Relaxed structures: Im-3m Li(111) on P63/mmc Ta2GaC(0001)

3 cells of Li(111) on 7 of Ta2GaC(0001), with [11-2] along [5-4-10]; the film is strained by −3.7% and −3.7% in the plane and +2.5% along its normal. The learned potential PET-MAD placed the film on the substrate, for up to three pairs of terminations. DFT then relaxed up to 6 Å on each side of the interface, with the rest of the substrate held and the rest of the film rigid, and the same atoms of each slab alone.

The interface (C14Ga14Li36Ta28), relaxed in r2SCAN+rVV10:
92
Lattice="-1.5483 8.0451 0 -6.1932 -5.3634 0 0 0 38.4" pbc="T T F"
Ga -6.191 -3.576 6.964
Ga -4.643 -0.894 6.964
Ga -1.546 -0.894 6.964
Ga -6.191 1.788 6.964
Ga -3.094 1.788 6.964
Ga -4.643 4.469 6.964
Ga -1.546 4.469 6.964
Ta -6.192 -1.783 9.089
Ta -3.095 -1.783 9.089
Ta -4.643 0.899 9.089
Ta -1.547 0.899 9.089
Ta -6.192 3.58 9.089
Ta -3.095 3.58 9.089
Ta -1.547 6.262 9.089
C -6.191 -5.36 10.325
C -4.643 -2.678 10.325
C -6.191 0.003 10.325
C -3.095 0.003 10.325
C -4.643 2.685 10.325
C -1.546 2.685 10.325
C -3.095 5.367 10.325
Ta -6.193 -3.571 11.582
Ta -4.645 -0.89 11.582
Ta -1.548 -0.89 11.582
Ta -6.193 1.792 11.582
Ta -3.097 1.792 11.582
Ta -4.645 4.474 11.582
Ta -1.548 4.474 11.582
Ga -6.193 -1.788 13.736
Ga -3.097 -1.788 13.736
Ga -4.645 0.894 13.736
Ga -1.548 0.894 13.736
Ga -6.193 3.576 13.736
Ga -3.097 3.576 13.736
Ga -1.548 6.257 13.736
Ta -6.19 -3.582 15.886
Ta -4.646 -0.905 15.888
Ta -1.547 -0.903 15.882
Ta -6.192 1.777 15.886
Ta -3.094 1.78 15.886
Ta -4.645 4.462 15.887
Ta -1.545 4.459 15.886
C -4.644 -2.681 17.142
C -6.189 -0.002 17.139
C -3.095 -0.002 17.13
C -7.737 2.682 17.128
C -4.643 2.682 17.132
C -1.544 2.684 17.137
C -3.091 5.362 17.131
Ta -3.087 -1.773 18.339
Ta -4.634 0.912 18.338
Ta -1.545 0.903 18.331
Ta -6.19 3.581 18.342
Ta -3.099 3.591 18.339
Ta -1.546 6.274 18.335
Ta -6.194 -1.774 18.355
Li -6.217 -3.624 20.727
Li -4.686 -0.783 20.731
Li -1.702 4.478 20.736
Li -6.313 1.653 20.831
Li -2.99 1.819 20.799
Li -4.846 4.642 20.843
Li -1.617 -0.878 20.881
Li -6.219 -1.79 22.812
Li -4.627 2.688 22.83
Li -6.146 -4.927 23.306
Li -3.536 -0.18 23.315
Li -2.755 5.119 23.315
Li -3.949 -2.923 24.17
Li -6.371 0.75 24.182
Li -2.126 2.179 24.181
Li -1.596 -0.876 25.439
Li -6.206 -1.779 25.631
Li -4.667 2.685 25.602
Li -5.704 -4.456 26.418
Li -4.155 0.014 26.418
Li -2.607 4.483 26.418
Li -3.642 -2.67 27.327
Li -6.738 0.905 27.327
Li -2.094 1.799 27.327
Li -6.226 -1.776 28.451
Li -1.581 -0.883 28.451
Li -4.677 2.693 28.451
Li -5.71 -4.459 29.483
Li -4.161 0.011 29.483
Li -2.613 4.48 29.483
Li -3.648 -2.671 30.205
Li -6.745 0.905 30.205
Li -2.1 1.799 30.205
Li -6.23 -1.775 31.576
Li -1.585 -0.881 31.576
Li -4.682 2.695 31.576

The strained slab of Im-3m Li(111) alone (Li36), relaxed in r2SCAN+rVV10:
36
Lattice="-1.5483 8.0451 0 -6.1932 -5.3634 0 0 0 25.6" pbc="T T F"
Li -5.667 -4.466 7.135
Li -4.158 -0.026 7.13
Li -2.626 4.528 7.095
Li -2.099 1.836 8.405
Li -3.617 -2.685 8.486
Li -6.745 0.881 8.46
Li -6.207 -1.797 9.173
Li -1.569 -0.843 9.154
Li -4.673 2.664 9.177
Li -5.69 -4.469 10.244
Li -4.148 -0.008 10.238
Li -2.608 4.493 10.218
Li -3.638 -2.678 11.323
Li -6.734 0.893 11.309
Li -2.099 1.803 11.279
Li -6.226 -1.79 12.219
Li -1.573 -0.884 12.211
Li -4.672 2.685 12.22
Li -5.7 -4.471 13.347
Li -4.151 -0.002 13.347
Li -2.603 4.468 13.347
Li -3.638 -2.685 14.257
Li -6.734 0.89 14.257
Li -2.09 1.784 14.257
Li -6.221 -1.792 15.381
Li -1.577 -0.898 15.381
Li -4.673 2.678 15.381
Li -5.705 -4.474 16.412
Li -4.157 -0.004 16.412
Li -2.609 4.465 16.412
Li -3.644 -2.686 17.134
Li -6.741 0.889 17.134
Li -2.096 1.783 17.134
Li -6.226 -1.79 18.505
Li -1.581 -0.896 18.505
Li -4.678 2.68 18.505

The interface (C14Ga14Li36Ta28), relaxed in r2SCAN+rVV10:
92
Lattice="-1.5483 8.0451 0 -6.1932 -5.3634 0 0 0 38.4" pbc="T T F"
Ta -6.189 -3.574 7.13
Ta -4.641 -0.892 7.13
Ta -1.544 -0.892 7.13
Ta -6.189 1.79 7.13
Ta -3.093 1.79 7.13
Ta -4.641 4.471 7.13
Ta -1.544 4.471 7.13
C -4.64 -2.681 8.4
C -6.189 0.001 8.4
C -3.092 0.001 8.4
C -7.737 2.683 8.4
C -4.64 2.683 8.4
C -1.544 2.683 8.4
C -3.092 5.364 8.4
Ta -6.191 -1.786 9.64
Ta -3.095 -1.786 9.64
Ta -4.643 0.896 9.64
Ta -1.546 0.896 9.64
Ta -6.191 3.577 9.64
Ta -3.095 3.577 9.64
Ta -1.546 6.259 9.64
Ga -6.193 -3.576 11.771
Ga -4.645 -0.894 11.771
Ga -1.548 -0.894 11.771
Ga -6.193 1.788 11.771
Ga -3.097 1.788 11.771
Ga -4.645 4.47 11.771
Ga -1.548 4.47 11.771
Ta -6.189 -1.775 13.924
Ta -3.091 -1.778 13.922
Ta -4.644 0.904 13.92
Ta -1.542 0.906 13.92
Ta -6.191 3.588 13.925
Ta -3.094 3.592 13.919
Ta -1.544 6.271 13.924
C -4.642 -2.683 15.166
C -6.197 0 15.16
C -3.09 -0.008 15.155
C -7.738 2.677 15.16
C -4.65 2.68 15.155
C -1.545 2.688 15.156
C -3.092 5.364 15.159
Ta -6.2 -3.597 16.378
Ta -4.651 -0.904 16.376
Ta -1.547 -0.911 16.386
Ta -6.199 1.769 16.391
Ta -3.099 1.772 16.354
Ta -4.64 4.452 16.378
Ta -1.555 4.456 16.388
Ga -6.188 -1.825 18.561
Ga -3.126 -1.775 18.566
Ga -1.639 0.875 18.594
Ga -4.607 0.961 18.593
Ga -3.047 3.488 18.597
Ga -6.174 3.616 18.565
Ga -1.546 6.263 18.684
Li -6.237 -3.669 20.458
Li -4.708 -0.823 20.462
Li -4.531 4.489 20.455
Li -1.733 -0.879 20.584
Li -6.069 1.949 20.58
Li -1.471 4.295 20.577
Li -3.081 1.779 20.687
Li -4.633 -2.7 22.511
Li -1.532 6.25 22.482
Li -4.661 0.425 23.096
Li -1.079 1.049 23.12
Li -3.447 3.82 23.1
Li -6.892 -1.562 23.978
Li -2.506 -1.312 23.994
Li -5.989 2.805 24.014
Li -3.03 1.754 25.222
Li -1.508 6.237 25.329
Li -4.621 -2.706 25.373
Li -5.11 -0.027 26.186
Li -0.465 0.867 26.186
Li -3.562 4.443 26.186
Li -2.527 -0.919 27.095
Li -5.624 2.657 27.095
Li -0.979 3.551 27.095
Li -4.591 -2.703 28.219
Li -3.043 1.766 28.219
Li -1.494 6.236 28.219
Li -5.107 -0.021 29.25
Li -0.462 0.872 29.25
Li -3.558 4.448 29.25
Li -2.526 -0.913 29.973
Li -5.622 2.663 29.973
Li -0.978 3.557 29.973
Li -4.592 -2.698 31.344
Li -3.044 1.771 31.344
Li -1.496 6.241 31.344
